Relaxed structures from a DFT study of an adlayer of NH on W(110)

They can include metastable forms and reference structures, such as a clean host or a free molecule. Learned potentials proposed many of the starting structures, and made any amorphous part.

A slab (H16N16W64), relaxed in rev-vdW-DF2 with the first 32 atoms held:
96
Lattice="10.9878 0 0 -3.6626 10.3594 0 0 0 22.5" pbc="T T F"
W 0 0 6
W 2.747 0 6
W 5.494 0 6
W 8.241 0 6
W -0.916 2.59 6
W 1.831 2.59 6
W 4.578 2.59 6
W 7.325 2.59 6
W -1.831 5.18 6
W 0.916 5.18 6
W 3.663 5.18 6
W 6.41 5.18 6
W -2.747 7.769 6
W 0 7.769 6
W 2.747 7.769 6
W 5.494 7.769 6
W 0.916 1.295 8.243
W 3.663 1.295 8.243
W 6.41 1.295 8.243
W 9.156 1.295 8.243
W 0 3.885 8.243
W 2.747 3.885 8.243
W 5.494 3.885 8.243
W 8.241 3.885 8.243
W -0.916 6.475 8.243
W 1.831 6.475 8.243
W 4.578 6.475 8.243
W 7.325 6.475 8.243
W -1.831 9.064 8.243
W 0.916 9.064 8.243
W 3.663 9.064 8.243
W 6.41 9.064 8.243
W -0.896 2.576 10.495
W 1.851 2.576 10.495
W 4.598 2.575 10.495
W 7.345 2.576 10.495
W -1.811 5.165 10.495
W 0.936 5.165 10.495
W 3.683 5.165 10.495
W 6.429 5.166 10.495
W -2.727 7.755 10.495
W 0.02 7.755 10.495
W 2.767 7.755 10.495
W 5.514 7.755 10.495
W -3.643 10.345 10.495
W -0.896 10.345 10.495
W 1.852 10.345 10.495
W 4.598 10.345 10.495
W 1.005 1.232 12.762
W 3.752 1.232 12.762
W 6.499 1.231 12.763
W 9.246 1.232 12.763
W 0.089 3.821 12.762
W 2.837 3.821 12.762
W 5.583 3.821 12.763
W 8.33 3.821 12.762
W -0.826 6.411 12.763
W 1.921 6.411 12.763
W 4.668 6.411 12.763
W 7.415 6.411 12.763
W -1.742 9.001 12.762
W 1.005 9.001 12.762
W 3.752 9.001 12.763
W 6.499 9.001 12.763
N 2.312 0.307 13.996
N 5.059 0.307 13.996
N 7.806 0.307 13.997
N 10.553 0.307 13.997
N 1.396 2.897 13.996
N 4.143 2.897 13.996
N 6.89 2.897 13.997
N 9.637 2.897 13.997
N 0.481 5.487 13.997
N 3.228 5.487 13.997
N 5.974 5.487 13.997
N 8.721 5.487 13.997
N -0.435 8.077 13.997
N 2.312 8.077 13.996
N 5.059 8.077 13.997
N 7.806 8.077 13.997
H 2.377 0.262 15.019
H 5.124 0.262 15.019
H 7.87 0.262 15.02
H 10.617 0.262 15.02
H 1.461 2.851 15.019
H 4.208 2.852 15.019
H 6.955 2.852 15.02
H 9.702 2.851 15.02
H 0.545 5.442 15.02
H 3.293 5.441 15.02
H 6.039 5.441 15.02
H 8.786 5.441 15.02
H -0.371 8.031 15.02
H 2.376 8.031 15.019
H 5.123 8.031 15.02
H 7.87 8.032 15.02

A slab (H17N17W64), relaxed in rev-vdW-DF2 with the first 32 atoms held:
98
Lattice="10.9878 0 0 -3.6626 10.3594 0 0 0 22.5" pbc="T T F"
W 0 0 6
W 2.747 0 6
W 5.494 0 6
W 8.241 0 6
W -0.916 2.59 6
W 1.831 2.59 6
W 4.578 2.59 6
W 7.325 2.59 6
W -1.831 5.18 6
W 0.916 5.18 6
W 3.663 5.18 6
W 6.41 5.18 6
W -2.747 7.769 6
W 0 7.769 6
W 2.747 7.769 6
W 5.494 7.769 6
W 0.916 1.295 8.243
W 3.663 1.295 8.243
W 6.41 1.295 8.243
W 9.156 1.295 8.243
W 0 3.885 8.243
W 2.747 3.885 8.243
W 5.494 3.885 8.243
W 8.241 3.885 8.243
W -0.916 6.475 8.243
W 1.831 6.475 8.243
W 4.578 6.475 8.243
W 7.325 6.475 8.243
W -1.831 9.064 8.243
W 0.916 9.064 8.243
W 3.663 9.064 8.243
W 6.41 9.064 8.243
W -0.016 0.06 10.438
W -1.846 5.245 10.44
W -2.759 7.831 10.445
W 8.199 0.037 10.503
W 4.59 2.549 10.536
W 1.816 2.568 10.468
W 7.291 2.616 10.48
W 10.038 2.649 10.463
W 3.673 5.142 10.529
W 0.908 5.162 10.472
W 6.376 5.214 10.484
W 0.005 7.76 10.489
W 5.46 7.799 10.492
W -0.915 10.342 10.473
W 2.766 7.749 10.56
W 1.867 10.34 10.592
W 8.124 4.213 12.636
W 7.244 6.805 12.647
W 6.327 9.377 12.634
W 8.978 1.593 12.699
W 2.655 3.713 12.743
W 3.599 1.119 12.781
W 0.778 1.369 12.75
W -0.128 3.949 12.758
W 1.755 6.294 12.752
W -1.015 6.557 12.753
W 0.882 8.917 12.813
W -1.916 9.151 12.761
W 5.591 3.308 12.941
W 4.697 5.932 12.929
W 3.75 8.554 12.981
N 6.55 5.119 13.762
N 5.665 7.681 13.773
W 6.539 0.74 13.878
N 7.551 2.655 13.897
N 4.898 10.207 13.871
N 2.263 2.077 13.99
N -0.549 2.307 13.999
N 4.141 4.291 14.046
N 1.369 4.662 14.003
N -1.443 4.917 13.991
N 0.456 7.236 14.01
N -2.335 7.507 14.004
N -0.46 9.85 14.04
N -3.252 10.089 13.994
N 3.248 6.846 14.054
N 4.883 1.829 14.211
N 2.265 9.223 14.302
H 6.597 5.109 14.793
H 5.714 7.705 14.804
H 7.7 2.819 14.906
H 5.092 10.188 14.883
H 2.231 2.112 15.016
H -0.598 2.325 15.026
H 1.346 4.701 15.029
H -1.486 4.952 15.016
H 0.429 7.272 15.036
H -2.351 7.548 15.029
H -3.294 10.112 15.019
H 4.026 4.256 15.07
H 3.124 6.832 15.076
H -0.486 9.904 15.065
H 4.551 2.044 15.158
H 2.144 8.867 15.26
N 6.899 0.871 15.709
H 6.541 0.257 16.452

A slab (H17N17W64), relaxed in rev-vdW-DF2 with the first 32 atoms held:
98
Lattice="10.9878 0 0 -3.6626 10.3594 0 0 0 22.5" pbc="T T F"
W 0 0 6
W 2.747 0 6
W 5.494 0 6
W 8.241 0 6
W -0.916 2.59 6
W 1.831 2.59 6
W 4.578 2.59 6
W 7.325 2.59 6
W -1.831 5.18 6
W 0.916 5.18 6
W 3.663 5.18 6
W 6.41 5.18 6
W -2.747 7.769 6
W 0 7.769 6
W 2.747 7.769 6
W 5.494 7.769 6
W 0.916 1.295 8.243
W 3.663 1.295 8.243
W 6.41 1.295 8.243
W 9.156 1.295 8.243
W 0 3.885 8.243
W 2.747 3.885 8.243
W 5.494 3.885 8.243
W 8.241 3.885 8.243
W -0.916 6.475 8.243
W 1.831 6.475 8.243
W 4.578 6.475 8.243
W 7.325 6.475 8.243
W -1.831 9.064 8.243
W 0.916 9.064 8.243
W 3.663 9.064 8.243
W 6.41 9.064 8.243
W -0.07 7.757 10.426
W 2.667 7.765 10.448
W 5.445 0.017 10.484
W 8.191 0.013 10.496
W -0.878 2.591 10.515
W 1.883 2.575 10.54
W 4.619 2.595 10.516
W 7.367 2.581 10.533
W 0.917 5.189 10.468
W 3.66 5.197 10.463
W 6.409 5.192 10.463
W 9.148 5.194 10.464
W 5.432 7.772 10.461
W 8.191 7.807 10.543
W -0.963 10.34 10.506
W 7.317 10.349 10.537
W 0.086 4 12.736
W 5.553 4.012 12.741
W 8.313 3.988 12.736
W 0.429 9.048 12.653
W 3.23 9.039 12.657
W 6.01 9.03 12.68
W 2.814 4.032 12.758
W -1.132 6.543 12.774
W 7.133 6.521 12.763
W 1.626 6.571 12.775
W 4.38 6.555 12.77
W 1.371 1.402 12.91
W 4.128 1.408 12.878
W 6.863 1.374 12.915
W 9.601 1.387 12.882
N 1.847 10.235 13.745
N 2.868 0.011 13.827
W -2.257 8.933 13.75
N 4.601 10.235 13.754
N 7.253 10.347 13.834
N -1.242 4.857 13.974
N 1.471 4.916 14.008
N 4.227 4.91 14.012
N 6.96 4.853 13.987
N 5.78 7.431 14.026
N 0.281 7.475 14.038
N 3.037 7.486 14.023
N 0.015 2.445 14.051
N 5.502 2.437 14.055
N 8.253 2.427 14.061
N 2.758 2.461 14.055
N 8.474 7.034 14.205
H 3.035 0.12 14.843
H 10.783 0.106 14.849
H 1.828 10.203 14.778
H 4.615 10.21 14.787
H -1.251 4.862 15.001
H 1.424 4.909 15.034
H 4.197 4.9 15.039
H 6.917 4.875 15.013
H 3.005 7.49 15.048
H 2.722 2.546 15.08
H -0.015 2.558 15.073
H 5.444 2.564 15.074
H 8.225 2.561 15.081
H 5.782 7.428 15.051
H 0.222 7.514 15.062
H 8.471 6.66 15.16
N -2.127 9.097 15.61
H -2.292 8.36 16.308

A slab (H18N18W64), relaxed in rev-vdW-DF2 with the first 32 atoms held:
100
Lattice="10.9878 0 0 -3.6626 10.3594 0 0 0 22.5" pbc="T T F"
W 0 0 6
W 2.747 0 6
W 5.494 0 6
W 8.241 0 6
W -0.916 2.59 6
W 1.831 2.59 6
W 4.578 2.59 6
W 7.325 2.59 6
W -1.831 5.18 6
W 0.916 5.18 6
W 3.663 5.18 6
W 6.41 5.18 6
W -2.747 7.769 6
W 0 7.769 6
W 2.747 7.769 6
W 5.494 7.769 6
W 0.916 1.295 8.243
W 3.663 1.295 8.243
W 6.41 1.295 8.243
W 9.156 1.295 8.243
W 0 3.885 8.243
W 2.747 3.885 8.243
W 5.494 3.885 8.243
W 8.241 3.885 8.243
W -0.916 6.475 8.243
W 1.831 6.475 8.243
W 4.578 6.475 8.243
W 7.325 6.475 8.243
W -1.831 9.064 8.243
W 0.916 9.064 8.243
W 3.663 9.064 8.243
W 6.41 9.064 8.243
W 3.674 5.123 10.423
W 1.843 10.303 10.423
W 2.749 0.023 10.463
W 4.603 2.539 10.451
W 1.837 2.609 10.474
W 7.364 2.576 10.487
W 10.058 2.609 10.549
W 6.455 5.145 10.5
W 0.918 5.203 10.463
W 2.772 7.718 10.451
W 0.005 7.789 10.474
W 5.533 7.756 10.487
W 8.226 7.789 10.549
W 4.624 10.325 10.5
W 10.959 0.018 10.567
W 9.128 5.197 10.568
W 6.491 1.009 12.602
W 4.659 6.189 12.602
W 3.757 1.238 12.746
W 5.611 3.599 12.674
W 2.863 3.827 12.732
W 0.062 4.075 12.747
W 1.926 6.418 12.745
W 3.78 8.779 12.674
W 1.032 9.007 12.732
W -1.77 9.254 12.747
W 0.968 1.455 12.765
W -0.864 6.635 12.765
W 9.08 1.825 12.97
W 7.249 7.005 12.97
N 7.908 0.152 13.827
W 8.073 4.438 13.77
N 6.077 5.332 13.827
W 6.242 9.617 13.769
N 7.037 2.565 13.873
N 5.205 7.745 13.873
N 5.078 0.287 13.968
N 2.289 0.522 14.006
N 4.171 2.881 13.99
N 1.39 3.131 13.971
N 3.247 5.467 13.968
N 0.458 5.702 14.006
N 2.34 8.061 13.99
N -0.442 8.311 13.971
N 9.736 3.393 14.145
N 7.904 8.572 14.145
N 10.577 1.093 14.232
N 8.746 6.272 14.233
H 7.732 0.176 14.842
H 5.899 5.356 14.842
H 6.886 2.416 14.884
H 5.054 7.596 14.884
H 5.146 0.269 14.992
H 2.312 0.467 15.031
H 4.217 2.86 15.016
H 1.42 3.096 14.997
H 3.315 5.449 14.992
H 0.48 5.646 15.03
H 2.386 8.039 15.016
H -0.411 8.275 14.997
H -0.955 3.237 15.114
H -2.788 8.416 15.115
H -0.285 1.397 15.207
H -2.115 6.577 15.208
N 7.737 4.321 15.614
N 5.907 9.501 15.613
H 8.107 4.945 16.343
H 6.282 10.123 16.342

A slab (H18N18W64), relaxed in rev-vdW-DF2 with the first 32 atoms held:
100
Lattice="10.9878 0 0 -3.6626 10.3594 0 0 0 22.5" pbc="T T F"
W 0 0 6
W 2.747 0 6
W 5.494 0 6
W 8.241 0 6
W -0.916 2.59 6
W 1.831 2.59 6
W 4.578 2.59 6
W 7.325 2.59 6
W -1.831 5.18 6
W 0.916 5.18 6
W 3.663 5.18 6
W 6.41 5.18 6
W -2.747 7.769 6
W 0 7.769 6
W 2.747 7.769 6
W 5.494 7.769 6
W 0.916 1.295 8.243
W 3.663 1.295 8.243
W 6.41 1.295 8.243
W 9.156 1.295 8.243
W 0 3.885 8.243
W 2.747 3.885 8.243
W 5.494 3.885 8.243
W 8.241 3.885 8.243
W -0.916 6.475 8.243
W 1.831 6.475 8.243
W 4.578 6.475 8.243
W 7.325 6.475 8.243
W -1.831 9.064 8.243
W 0.916 9.064 8.243
W 3.663 9.064 8.243
W 6.41 9.064 8.243
W -0.891 2.612 10.531
W 1.838 2.6 10.453
W 4.604 2.573 10.465
W 7.348 2.567 10.484
W -1.799 5.152 10.493
W 0.891 5.152 10.535
W 3.672 5.168 10.466
W 6.426 5.166 10.482
W -2.744 7.771 10.475
W 0.023 7.755 10.476
W 2.771 7.755 10.475
W 5.526 7.786 10.53
W 1.849 10.341 10.479
W 4.609 10.329 10.481
W 7.314 10.34 10.521
W -0.902 10.353 10.465
W 6.502 1.192 12.733
W 9.25 1.194 12.741
W 0.975 1.343 12.672
W 3.745 1.27 12.716
W 5.548 3.792 12.72
W 2.781 3.865 12.691
W 4.65 6.38 12.732
W 7.399 6.41 12.697
W 1.899 6.46 12.733
W 0.958 9.046 12.718
W -1.807 9.09 12.674
W 8.3 3.78 12.756
W -0.809 6.482 12.765
W 3.743 8.934 12.777
N 2.28 0.411 13.902
N 4.082 2.931 13.941
N 5.964 5.446 13.94
N 3.197 5.5 13.945
N -0.527 8.205 13.94
N 7.813 0.245 14.002
N 5.029 0.34 13.968
N 6.805 2.862 13.962
N 1.431 2.95 14.019
W -0.173 4.055 13.961
N 8.726 5.478 13.96
N 7.841 8.022 14.01
N 2.231 8.136 13.968
W 6.243 9.117 14.011
N 10.679 0.614 14.147
N 9.318 2.708 14.165
N 0.568 5.901 14.222
N 4.742 7.809 14.234
H 2.255 0.319 14.925
H 1.794 2.656 14.93
H -2.725 7.775 14.909
H 5.07 0.295 14.992
H 7.828 0.277 15.029
H 4.151 2.912 14.966
H 6.861 2.854 14.986
H 3.226 5.432 14.968
H 6.024 5.444 14.964
H 8.7 5.435 14.99
H 2.261 8.112 14.995
H -0.471 8.216 14.967
H -0.328 1.063 15.07
H 8.967 2.557 15.119
H 0.592 6.37 15.136
H 4.287 7.623 15.137
N -0.46 4.129 15.816
N 6.091 9.333 15.848
H -0.003 4.861 16.384
H 5.511 8.729 16.451
